Relaxed surfaces of Mn7SbAsO12 (Imma)

Miller indices refer to the conventional cell with roughly a = 6.1 Å, b = 18.8 Å, c = 8.7 Å. A slab's termination, or an adsorbate's site, needn't be the most stable one. Unless it was free, the lattice is the bulk crystal's, which may come from another functional.

A (001) slab with CO added as an adsorbate (As4CMn28O49Sb4, net moment 16 μB), relaxed in r2SCAN+U with the first 30 atoms held:
86
Lattice="6.1435 0 0 0 18.9703 0 0 0 23.0762" pbc="T T F"
Sb 6.121 9.75 5.865
O 4.433 14.241 5.997
O 4.781 11.125 6.068
O 1.288 11.153 6.06
O 1.528 14.308 6.081
O 1.814 17.444 6.138
Mn 6.07 12.885 6.212
Mn 0.249 16.351 6.347
As 3.016 14.267 6.909
Mn 3.033 10.978 7.065
O 5.036 17.569 7.146
Mn 3.242 17.5 7.161
O 6.14 9.208 7.803
O 0.143 3.176 7.936
O 3.015 12.888 7.941
O 0.005 6.226 7.961
O 3.078 15.632 7.952
Mn 4.734 1.644 8.142
Mn 1.515 1.767 8.211
Mn 1.521 4.727 8.152
Mn 4.724 4.656 8.194
Mn 1.495 7.66 8.22
Mn 4.652 7.65 8.22
O 3.015 0.275 8.282
O 0.23 0.508 8.321
O 3.074 3.158 8.306
O 3.095 6.173 8.316
O 3.067 9.239 8.275
O 6.111 12.8 8.329
O 0.078 15.614 8.336
Mn 6.063 17.648 8.886
Mn 0.019 10.81 9.148
As 6.13 14.216 9.259
Mn 3.053 12.675 10.009
Mn 3.009 15.803 10.033
O 4.399 11.01 10.122
O 1.759 10.96 10.175
O 1.396 14.184 10.248
O 4.697 14.251 10.203
O 1.636 17.533 10.198
O 4.393 17.507 10.213
O 1.469 4.687 10.331
O 4.735 4.678 10.325
Sb 3.108 9.489 10.265
Sb 3.032 18.961 10.303
O 4.414 1.418 10.389
O 1.725 8.06 10.398
O 4.481 8.05 10.378
O 1.755 1.492 10.452
Mn 3.115 3.159 10.545
Mn 3.088 6.352 10.522
As 0.031 4.686 11.263
Mn 6.138 1.292 11.443
Mn 0.044 8.203 11.97
O 6.138 3.267 12.188
O 0.02 6.047 12.205
O 6.018 10.13 12.244
O 2.998 15.664 12.236
O 3.21 9.816 12.281
Mn 4.672 11.349 12.305
O 3.082 12.673 12.262
Mn 1.442 17.133 12.315
Mn 4.609 17.139 12.324
O 3.036 18.671 12.316
Mn 1.51 11.235 12.38
Mn 1.398 14.186 12.423
Mn 4.592 14.257 12.429
O 3.115 6.079 12.624
O 6 12.745 12.646
O 6.095 15.732 12.636
O 3.05 3.353 12.664
O 6.111 18.664 12.807
Mn 3.182 7.993 13.227
Mn 3.041 1.429 13.51
O 1.422 8.05 13.578
As 3.069 4.729 13.676
O 4.881 7.923 13.77
Mn 6.111 3.336 14.3
Mn 0.169 6.635 14.273
O 1.295 1.631 14.52
O 4.784 1.612 14.523
O 1.587 4.802 14.52
O 4.487 4.705 14.595
Sb 6.118 0.232 14.736
C 5.78 6.683 16.445
O 5.22 6.945 17.387

A (001) slab with CO added as an adsorbate (As4CMn28O49Sb4, net moment 16 μB), relaxed in r2SCAN+U with the first 30 atoms held:
86
Lattice="6.1435 0 0 0 18.9703 0 0 0 23.0762" pbc="T T F"
Sb 6.121 9.75 5.865
O 4.433 14.241 5.997
O 4.781 11.125 6.068
O 1.288 11.153 6.06
O 1.528 14.308 6.081
O 1.814 17.444 6.138
Mn 6.07 12.885 6.212
Mn 0.249 16.351 6.347
As 3.016 14.267 6.909
Mn 3.033 10.978 7.065
O 5.036 17.569 7.146
Mn 3.242 17.5 7.161
O 6.14 9.208 7.803
O 0.143 3.176 7.936
O 3.015 12.888 7.941
O 0.005 6.226 7.961
O 3.078 15.632 7.952
Mn 4.734 1.644 8.142
Mn 1.515 1.767 8.211
Mn 1.521 4.727 8.152
Mn 4.724 4.656 8.194
Mn 1.495 7.66 8.22
Mn 4.652 7.65 8.22
O 3.015 0.275 8.282
O 0.23 0.508 8.321
O 3.074 3.158 8.306
O 3.095 6.173 8.316
O 3.067 9.239 8.275
O 6.111 12.8 8.329
O 0.078 15.614 8.336
Mn 6.063 17.648 8.886
Mn 0.02 10.81 9.149
As 6.131 14.216 9.259
Mn 3.054 12.674 10.01
Mn 3.01 15.8 10.032
O 4.401 11.01 10.125
O 1.758 10.96 10.178
O 1.397 14.185 10.247
O 4.698 14.251 10.203
O 1.636 17.531 10.196
O 4.392 17.507 10.211
O 4.732 4.644 10.322
O 1.469 4.656 10.329
Sb 3.11 9.489 10.267
Sb 3.031 18.96 10.303
O 4.412 1.418 10.396
O 1.726 8.061 10.392
O 4.484 8.053 10.376
O 1.753 1.491 10.459
Mn 3.088 6.356 10.51
Mn 3.112 3.155 10.558
As 0.029 4.666 11.257
Mn 6.136 1.306 11.453
Mn 0.049 8.21 11.977
O 0.014 6.061 12.145
O 6.135 3.277 12.23
O 3 15.663 12.235
O 3.211 9.813 12.283
O 6.022 10.128 12.261
Mn 4.672 11.35 12.311
O 3.08 12.678 12.263
Mn 1.442 17.129 12.309
Mn 4.607 17.134 12.319
O 3.035 18.669 12.316
Mn 1.512 11.234 12.385
Mn 1.401 14.185 12.423
Mn 4.595 14.255 12.429
O 3.111 6.089 12.596
O 6.007 12.749 12.646
O 6.096 15.733 12.637
O 3.036 3.365 12.696
O 6.108 18.662 12.795
Mn 3.184 7.995 13.244
Mn 3.038 1.426 13.508
O 1.421 8.034 13.578
As 3.068 4.764 13.674
O 4.882 7.884 13.8
Mn 0.151 6.558 14.202
Mn 6.107 3.321 14.374
O 1.3 1.592 14.535
O 4.774 1.579 14.54
O 1.581 4.863 14.523
O 4.488 4.758 14.591
Sb 6.114 0.197 14.727
C 6.116 3.419 16.817
O 6.05 3.197 17.918

A (001) slab with CO added as an adsorbate (As4CMn28O49Sb4, net moment 18 μB), relaxed in r2SCAN+U with the first 30 atoms held:
86
Lattice="6.1435 0 0 0 18.9703 0 0 0 23.0762" pbc="T T F"
Sb 6.121 9.75 5.865
O 4.433 14.241 5.997
O 4.781 11.125 6.068
O 1.288 11.153 6.06
O 1.528 14.308 6.081
O 1.814 17.444 6.138
Mn 6.07 12.885 6.212
Mn 0.249 16.351 6.347
As 3.016 14.267 6.909
Mn 3.033 10.978 7.065
O 5.036 17.569 7.146
Mn 3.242 17.5 7.161
O 6.14 9.208 7.803
O 0.143 3.176 7.936
O 3.015 12.888 7.941
O 0.005 6.226 7.961
O 3.078 15.632 7.952
Mn 4.734 1.644 8.142
Mn 1.515 1.767 8.211
Mn 1.521 4.727 8.152
Mn 4.724 4.656 8.194
Mn 1.495 7.66 8.22
Mn 4.652 7.65 8.22
O 3.015 0.275 8.282
O 0.23 0.508 8.321
O 3.074 3.158 8.306
O 3.095 6.173 8.316
O 3.067 9.239 8.275
O 6.111 12.8 8.329
O 0.078 15.614 8.336
Mn 6.078 17.64 8.868
Mn -0.001 10.837 9.133
As 0.012 14.216 9.266
Mn 3.041 15.776 10.041
Mn 3.08 12.651 10.056
O 1.738 10.942 10.16
O 4.407 10.943 10.162
O 1.429 14.196 10.229
O 4.722 14.247 10.204
O 1.642 17.544 10.186
O 4.411 17.526 10.197
O 1.72 7.988 10.33
O 4.431 7.994 10.331
Sb 3.072 9.485 10.285
Sb 3.04 18.956 10.299
O 4.413 1.442 10.392
O 1.475 4.735 10.37
O 4.733 4.72 10.36
O 1.768 1.509 10.462
Mn 3.119 3.157 10.528
Mn 3.083 6.355 10.58
As 0.031 4.716 11.281
Mn 0.001 1.284 11.418
Mn 0.004 8.172 11.505
O 0.011 3.304 12.211
O 0.012 6.113 12.218
O 3.079 12.708 12.238
O 3.049 15.681 12.218
O 3.072 9.67 12.28
Mn 1.466 17.102 12.298
Mn 4.629 17.104 12.308
O 3.05 18.685 12.307
O 0.002 9.882 12.362
Mn 4.691 11.25 12.421
Mn 1.455 11.253 12.415
Mn 4.664 14.18 12.435
Mn 1.473 14.178 12.452
O 6.122 15.742 12.629
O 3.09 3.429 12.674
O 0.001 12.77 12.655
O 3.088 6.239 12.795
O 6.125 18.669 12.777
Mn 3.062 1.435 13.473
As 3.085 4.79 13.694
Mn 3.079 8.24 13.723
Mn 0.001 3.214 14.312
Mn 0.01 6.197 14.3
O 1.322 1.575 14.512
O 4.804 1.582 14.509
O 1.117 7.987 14.518
O 5.043 7.991 14.516
O 1.613 4.743 14.576
O 4.556 4.745 14.581
Sb 6.131 0.171 14.704
C 0.009 8.734 14.763
O 0.01 9.853 15.209

A (001) slab with CO added as an adsorbate (As4CMn28O49Sb4, net moment 16 μB), relaxed in r2SCAN+U with the first 30 atoms held:
86
Lattice="6.1435 0 0 0 18.9703 0 0 0 23.0762" pbc="T T F"
Sb 6.121 9.75 5.865
O 4.433 14.241 5.997
O 4.781 11.125 6.068
O 1.288 11.153 6.06
O 1.528 14.308 6.081
O 1.814 17.444 6.138
Mn 6.07 12.885 6.212
Mn 0.249 16.351 6.347
As 3.016 14.267 6.909
Mn 3.033 10.978 7.065
O 5.036 17.569 7.146
Mn 3.242 17.5 7.161
O 6.14 9.208 7.803
O 0.143 3.176 7.936
O 3.015 12.888 7.941
O 0.005 6.226 7.961
O 3.078 15.632 7.952
Mn 4.734 1.644 8.142
Mn 1.515 1.767 8.211
Mn 1.521 4.727 8.152
Mn 4.724 4.656 8.194
Mn 1.495 7.66 8.22
Mn 4.652 7.65 8.22
O 3.015 0.275 8.282
O 0.23 0.508 8.321
O 3.074 3.158 8.306
O 3.095 6.173 8.316
O 3.067 9.239 8.275
O 6.111 12.8 8.329
O 0.078 15.614 8.336
Mn 6.063 17.648 8.886
Mn 0.02 10.81 9.149
As 6.131 14.216 9.259
Mn 3.054 12.675 10.009
Mn 3.01 15.803 10.033
O 4.4 11.009 10.122
O 1.759 10.96 10.175
O 1.397 14.184 10.248
O 4.697 14.251 10.203
O 1.636 17.532 10.198
O 4.393 17.507 10.213
O 1.469 4.686 10.331
O 4.734 4.679 10.325
Sb 3.109 9.489 10.265
Sb 3.032 18.961 10.303
O 4.414 1.418 10.389
O 4.481 8.05 10.378
O 1.726 8.06 10.398
O 1.755 1.492 10.452
Mn 3.115 3.158 10.546
Mn 3.088 6.351 10.523
As 0.031 4.686 11.263
Mn 6.138 1.291 11.443
Mn 0.046 8.202 11.971
O 6.136 3.266 12.187
O 0.022 6.045 12.207
O 6.022 10.131 12.247
O 2.999 15.664 12.236
O 3.212 9.816 12.28
Mn 4.673 11.349 12.306
O 3.082 12.674 12.263
Mn 1.442 17.133 12.315
Mn 4.609 17.139 12.324
O 3.036 18.671 12.316
Mn 1.512 11.235 12.381
Mn 1.399 14.187 12.422
Mn 4.593 14.257 12.429
O 3.116 6.077 12.626
O 6.002 12.747 12.645
O 6.096 15.732 12.635
O 3.045 3.352 12.665
O 6.112 18.663 12.807
Mn 3.186 7.993 13.226
Mn 3.038 1.428 13.51
O 1.427 8.052 13.581
As 3.065 4.727 13.678
O 4.886 7.921 13.769
Mn 6.108 3.334 14.299
Mn 0.178 6.637 14.276
O 1.293 1.63 14.522
O 4.782 1.61 14.521
O 1.583 4.803 14.521
O 4.479 4.698 14.602
Sb 6.117 0.231 14.737
C 5.715 6.663 16.431
O 5.1 6.888 17.348

A (001) slab with CO added as an adsorbate (As4CMn28O49Sb4, net moment 16 μB), relaxed in r2SCAN+U with the first 30 atoms held:
86
Lattice="6.1435 0 0 0 18.9703 0 0 0 23.0762" pbc="T T F"
Sb 6.121 9.75 5.865
O 4.433 14.241 5.997
O 4.781 11.125 6.068
O 1.288 11.153 6.06
O 1.528 14.308 6.081
O 1.814 17.444 6.138
Mn 6.07 12.885 6.212
Mn 0.249 16.351 6.347
As 3.016 14.267 6.909
Mn 3.033 10.978 7.065
O 5.036 17.569 7.146
Mn 3.242 17.5 7.161
O 6.14 9.208 7.803
O 0.143 3.176 7.936
O 3.015 12.888 7.941
O 0.005 6.226 7.961
O 3.078 15.632 7.952
Mn 4.734 1.644 8.142
Mn 1.515 1.767 8.211
Mn 1.521 4.727 8.152
Mn 4.724 4.656 8.194
Mn 1.495 7.66 8.22
Mn 4.652 7.65 8.22
O 3.015 0.275 8.282
O 0.23 0.508 8.321
O 3.074 3.158 8.306
O 3.095 6.173 8.316
O 3.067 9.239 8.275
O 6.111 12.8 8.329
O 0.078 15.614 8.336
Mn 6.063 17.646 8.884
Mn 0.029 10.808 9.163
As 6.126 14.216 9.259
Mn 3.032 12.667 10.015
Mn 3.011 15.798 10.034
O 4.399 11.014 10.114
O 1.762 10.955 10.192
O 1.393 14.186 10.248
O 4.696 14.252 10.205
O 1.635 17.533 10.2
O 4.393 17.508 10.215
O 1.477 4.666 10.323
O 4.732 4.662 10.32
Sb 3.108 9.494 10.264
Sb 3.031 18.959 10.304
O 4.413 1.418 10.394
O 4.479 8.049 10.37
O 1.727 8.059 10.398
O 1.755 1.492 10.458
Mn 3.091 6.358 10.516
Mn 3.116 3.154 10.553
As 0.034 4.673 11.243
Mn 6.137 1.286 11.444
Mn 0.055 8.206 11.941
O 6.138 3.269 12.191
O 0.03 6.055 12.153
O 6.018 10.135 12.214
O 2.997 15.665 12.237
O 3.243 9.808 12.275
Mn 4.681 11.357 12.28
O 3.1 12.678 12.261
Mn 1.442 17.129 12.317
Mn 4.608 17.136 12.326
O 3.036 18.674 12.319
Mn 1.399 14.177 12.416
Mn 4.594 14.256 12.432
Mn 1.538 11.205 12.51
O 3.117 6.094 12.618
O 6.096 15.731 12.636
O 3.04 3.371 12.689
O 6.003 12.744 12.664
O 6.111 18.665 12.815
Mn 3.213 8.007 13.243
Mn 3.034 1.433 13.508
O 1.447 8.069 13.6
As 3.076 4.758 13.683
O 4.912 7.898 13.79
Mn 0.183 6.575 14.201
Mn 6.106 3.334 14.302
O 1.29 1.641 14.524
O 4.779 1.619 14.52
O 1.579 4.848 14.524
O 4.507 4.742 14.588
Sb 6.113 0.238 14.741
C 1.231 10.548 14.763
O 0.61 10.311 15.673

A (001) slab with H2O added as an adsorbate (As4H2Mn28O49Sb4, net moment 16 μB), relaxed in r2SCAN+U with the first 30 atoms held:
87
Lattice="6.1435 0 0 0 18.9703 0 0 0 23.0762" pbc="T T F"
Sb 6.121 9.75 5.865
O 4.433 14.241 5.997
O 4.781 11.125 6.068
O 1.288 11.153 6.06
O 1.528 14.308 6.081
O 1.814 17.444 6.138
Mn 6.07 12.885 6.212
Mn 0.249 16.351 6.347
As 3.016 14.267 6.909
Mn 3.033 10.978 7.065
O 5.036 17.569 7.146
Mn 3.242 17.5 7.161
O 6.14 9.208 7.803
O 0.143 3.176 7.936
O 3.015 12.888 7.941
O 0.005 6.226 7.961
O 3.078 15.632 7.952
Mn 4.734 1.644 8.142
Mn 1.515 1.767 8.211
Mn 1.521 4.727 8.152
Mn 4.724 4.656 8.194
Mn 1.495 7.66 8.22
Mn 4.652 7.65 8.22
O 3.015 0.275 8.282
O 0.23 0.508 8.321
O 3.074 3.158 8.306
O 3.095 6.173 8.316
O 3.067 9.239 8.275
O 6.111 12.8 8.329
O 0.078 15.614 8.336
Mn 6.064 17.645 8.882
Mn 0.032 10.806 9.175
As 6.125 14.215 9.258
Mn 3.029 12.667 10.019
Mn 3.011 15.794 10.033
O 4.397 11.017 10.111
O 1.774 10.961 10.163
O 1.392 14.191 10.249
O 4.696 14.254 10.207
O 1.634 17.536 10.199
O 4.394 17.509 10.215
O 1.487 4.664 10.322
O 4.74 4.665 10.323
Sb 3.104 9.503 10.264
Sb 3.033 18.958 10.303
O 4.415 1.419 10.395
O 4.469 8.046 10.367
O 1.725 8.059 10.409
O 1.759 1.494 10.459
Mn 3.091 6.361 10.512
Mn 3.122 3.153 10.55
As 0.045 4.673 11.241
Mn 6.141 1.286 11.442
Mn 0.063 8.215 11.901
O 0.056 6.06 12.145
O 6.047 10.15 12.15
O 0.003 3.272 12.193
O 2.991 15.667 12.236
O 3.253 9.803 12.277
Mn 4.705 11.35 12.262
O 3.13 12.675 12.257
Mn 1.44 17.132 12.316
Mn 4.606 17.133 12.326
O 3.038 18.675 12.319
Mn 1.396 14.183 12.413
Mn 4.591 14.254 12.438
O 3.129 6.101 12.623
Mn 1.549 11.246 12.587
O 6.092 15.734 12.639
O 3.059 3.375 12.69
O 6.011 12.748 12.677
O 6.11 18.668 12.815
Mn 3.253 8.013 13.235
Mn 3.044 1.433 13.506
As 3.091 4.761 13.683
O 1.485 8.075 13.674
O 4.959 7.923 13.751
Mn 0.195 6.559 14.186
Mn 6.116 3.33 14.303
H 1.402 9.467 14.363
O 1.297 1.64 14.519
O 4.786 1.623 14.528
O 1.595 4.846 14.525
O 4.526 4.757 14.585
O 1.535 10.446 14.648
Sb 6.12 0.238 14.74
H 0.756 10.679 15.158

A (001) slab with H2O added as an adsorbate (As4H2Mn28O49Sb4, net moment 16 μB), relaxed in r2SCAN+U with the first 30 atoms held:
87
Lattice="6.1435 0 0 0 18.9703 0 0 0 23.0762" pbc="T T F"
Sb 6.121 9.75 5.865
O 4.433 14.241 5.997
O 4.781 11.125 6.068
O 1.288 11.153 6.06
O 1.528 14.308 6.081
O 1.814 17.444 6.138
Mn 6.07 12.885 6.212
Mn 0.249 16.351 6.347
As 3.016 14.267 6.909
Mn 3.033 10.978 7.065
O 5.036 17.569 7.146
Mn 3.242 17.5 7.161
O 6.14 9.208 7.803
O 0.143 3.176 7.936
O 3.015 12.888 7.941
O 0.005 6.226 7.961
O 3.078 15.632 7.952
Mn 4.734 1.644 8.142
Mn 1.515 1.767 8.211
Mn 1.521 4.727 8.152
Mn 4.724 4.656 8.194
Mn 1.495 7.66 8.22
Mn 4.652 7.65 8.22
O 3.015 0.275 8.282
O 0.23 0.508 8.321
O 3.074 3.158 8.306
O 3.095 6.173 8.316
O 3.067 9.239 8.275
O 6.111 12.8 8.329
O 0.078 15.614 8.336
Mn 6.069 17.645 8.881
Mn 6.133 10.821 9.156
As 0 14.216 9.261
Mn 3.074 12.671 10.031
Mn 3.023 15.794 10.038
O 4.381 10.999 10.147
O 1.742 10.959 10.151
O 1.408 14.187 10.248
O 4.711 14.253 10.207
O 1.64 17.536 10.201
O 4.402 17.515 10.213
O 4.714 4.645 10.31
O 1.46 4.715 10.343
Sb 3.098 9.5 10.266
Sb 3.037 18.959 10.306
O 4.413 1.427 10.398
O 1.724 8.037 10.361
O 4.488 8.056 10.377
O 1.756 1.496 10.461
Mn 3.101 3.155 10.549
Mn 3.11 6.354 10.522
As 0.008 4.69 11.244
Mn 6.139 1.296 11.445
Mn 0.074 8.196 11.76
O 6.043 6.091 12.131
O 0.022 3.293 12.197
O 5.989 10.055 12.18
O 3.027 15.669 12.235
O 3.065 9.739 12.27
Mn 1.446 11.259 12.333
O 3.074 12.684 12.264
Mn 1.454 17.125 12.318
Mn 4.621 17.126 12.326
O 3.045 18.679 12.32
Mn 1.432 14.181 12.442
Mn 4.624 14.219 12.423
Mn 4.637 11.297 12.476
O 3.071 6.131 12.637
O 6.113 15.731 12.64
O 3.104 3.395 12.685
O 6.058 12.736 12.676
O 6.116 18.675 12.811
Mn 2.932 8.032 13.323
Mn 3.079 1.446 13.495
O 1.14 7.983 13.513
As 3.081 4.777 13.685
Mn 5.915 6.64 14.186
O 4.51 8.055 14.188
Mn 0.03 3.353 14.308
O 1.334 1.637 14.51
O 4.821 1.663 14.516
O 4.573 4.842 14.529
H 4.604 9.583 14.473
O 1.632 4.797 14.564
O 4.489 10.602 14.563
Sb 6.137 0.257 14.732
H 5.22 10.902 15.109

A (001) slab with H2O added as an adsorbate (As4H2Mn28O49Sb4, net moment 16 μB), relaxed in r2SCAN+U with the first 30 atoms held:
87
Lattice="6.1435 0 0 0 18.9703 0 0 0 23.0762" pbc="T T F"
Sb 6.121 9.75 5.865
O 4.433 14.241 5.997
O 4.781 11.125 6.068
O 1.288 11.153 6.06
O 1.528 14.308 6.081
O 1.814 17.444 6.138
Mn 6.07 12.885 6.212
Mn 0.249 16.351 6.347
As 3.016 14.267 6.909
Mn 3.033 10.978 7.065
O 5.036 17.569 7.146
Mn 3.242 17.5 7.161
O 6.14 9.208 7.803
O 0.143 3.176 7.936
O 3.015 12.888 7.941
O 0.005 6.226 7.961
O 3.078 15.632 7.952
Mn 4.734 1.644 8.142
Mn 1.515 1.767 8.211
Mn 1.521 4.727 8.152
Mn 4.724 4.656 8.194
Mn 1.495 7.66 8.22
Mn 4.652 7.65 8.22
O 3.015 0.275 8.282
O 0.23 0.508 8.321
O 3.074 3.158 8.306
O 3.095 6.173 8.316
O 3.067 9.239 8.275
O 6.111 12.8 8.329
O 0.078 15.614 8.336
Mn 6.063 17.647 8.884
Mn 0.028 10.81 9.149
As 6.133 14.216 9.259
Mn 3.058 12.675 10.009
Mn 3.011 15.801 10.033
O 4.405 11.011 10.113
O 1.766 10.961 10.176
O 1.399 14.185 10.247
O 4.7 14.252 10.204
O 1.636 17.531 10.195
O 4.393 17.508 10.211
O 1.464 4.686 10.336
O 4.727 4.687 10.327
Sb 3.115 9.49 10.262
Sb 3.03 18.96 10.302
O 4.411 1.419 10.389
O 4.481 8.046 10.38
O 1.73 8.061 10.399
O 1.752 1.492 10.453
Mn 3.113 3.159 10.541
Mn 3.086 6.353 10.53
As 0.023 4.696 11.266
Mn 6.135 1.297 11.444
Mn 0.059 8.204 11.989
O 6.113 3.275 12.192
O 0.021 6.054 12.212
O 6.031 10.133 12.238
O 3.001 15.663 12.235
O 3.234 9.824 12.274
Mn 4.684 11.353 12.299
O 3.09 12.676 12.262
Mn 1.442 17.129 12.311
Mn 4.609 17.136 12.321
O 3.034 18.667 12.314
Mn 1.524 11.231 12.386
Mn 1.404 14.185 12.421
Mn 4.598 14.256 12.43
O 3.125 6.065 12.649
O 6.012 12.748 12.645
O 6.097 15.732 12.635
O 3.015 3.34 12.665
O 6.111 18.662 12.801
Mn 3.222 8.013 13.216
Mn 3.022 1.414 13.514
O 1.469 8.099 13.574
As 3.015 4.708 13.679
O 4.905 7.928 13.798
Mn 6.07 3.317 14.301
Mn 0.271 6.66 14.295
O 1.276 1.627 14.52
O 4.767 1.588 14.52
O 1.528 4.798 14.51
Sb 6.11 0.216 14.733
O 4.38 4.617 14.672
H 4.826 5.783 15.951
H 4.946 7.287 16.245
O 5.45 6.465 16.291

A (001) slab with H2O added as an adsorbate (As4H2Mn28O49Sb4, net moment 16 μB), relaxed in r2SCAN+U with the first 30 atoms held:
87
Lattice="6.1435 0 0 0 18.9703 0 0 0 23.0762" pbc="T T F"
Sb 6.121 9.75 5.865
O 4.433 14.241 5.997
O 4.781 11.125 6.068
O 1.288 11.153 6.06
O 1.528 14.308 6.081
O 1.814 17.444 6.138
Mn 6.07 12.885 6.212
Mn 0.249 16.351 6.347
As 3.016 14.267 6.909
Mn 3.033 10.978 7.065
O 5.036 17.569 7.146
Mn 3.242 17.5 7.161
O 6.14 9.208 7.803
O 0.143 3.176 7.936
O 3.015 12.888 7.941
O 0.005 6.226 7.961
O 3.078 15.632 7.952
Mn 4.734 1.644 8.142
Mn 1.515 1.767 8.211
Mn 1.521 4.727 8.152
Mn 4.724 4.656 8.194
Mn 1.495 7.66 8.22
Mn 4.652 7.65 8.22
O 3.015 0.275 8.282
O 0.23 0.508 8.321
O 3.074 3.158 8.306
O 3.095 6.173 8.316
O 3.067 9.239 8.275
O 6.111 12.8 8.329
O 0.078 15.614 8.336
Mn 6.072 17.645 8.881
Mn 6.099 10.816 9.135
As 0.018 14.213 9.256
Mn 3.088 12.649 10.018
Mn 3.036 15.787 10.028
O 1.714 10.986 10.093
O 4.377 10.996 10.145
O 1.423 14.198 10.241
O 4.728 14.234 10.213
O 1.65 17.517 10.198
O 4.405 17.505 10.206
O 1.459 4.727 10.334
O 4.713 4.681 10.311
Sb 3.086 9.513 10.254
Sb 3.039 18.954 10.306
O 4.413 1.42 10.403
O 1.708 8.046 10.359
O 4.516 8.112 10.442
O 1.754 1.484 10.466
Mn 3.099 3.164 10.556
Mn 3.135 6.402 10.596
As 0.011 4.727 11.229
Mn 6.137 1.31 11.457
Mn 0.22 8.179 11.923
O 6.078 6.143 12.12
O 6.134 3.331 12.185
O 2.846 9.862 12.19
O 0.011 10.013 12.24
O 3.084 15.624 12.233
Mn 1.419 11.272 12.255
O 2.904 12.635 12.251
Mn 1.47 17.095 12.301
Mn 4.636 17.099 12.31
O 3.045 18.645 12.316
Mn 4.677 14.141 12.364
Mn 1.471 14.198 12.449
O 3.116 6.122 12.635
O 0.037 12.609 12.625
O 6.125 15.672 12.635
O 3.035 3.351 12.672
Mn 4.537 11.188 12.747
O 6.129 18.63 12.782
Mn 3.046 1.425 13.487
As 3.057 4.776 13.633
O 1.038 7.964 13.61
Mn 2.923 8.507 13.863
Mn 6.127 3.283 14.293
Mn 6.064 6.374 14.261
O 1.3 1.589 14.503
O 4.799 1.578 14.488
O 4.527 4.712 14.523
O 1.57 4.794 14.507
O 3.713 10.435 14.502
Sb 6.123 0.188 14.712
O 4.574 7.707 14.76
H 5.061 8.521 14.936
H 4.003 10.633 15.394
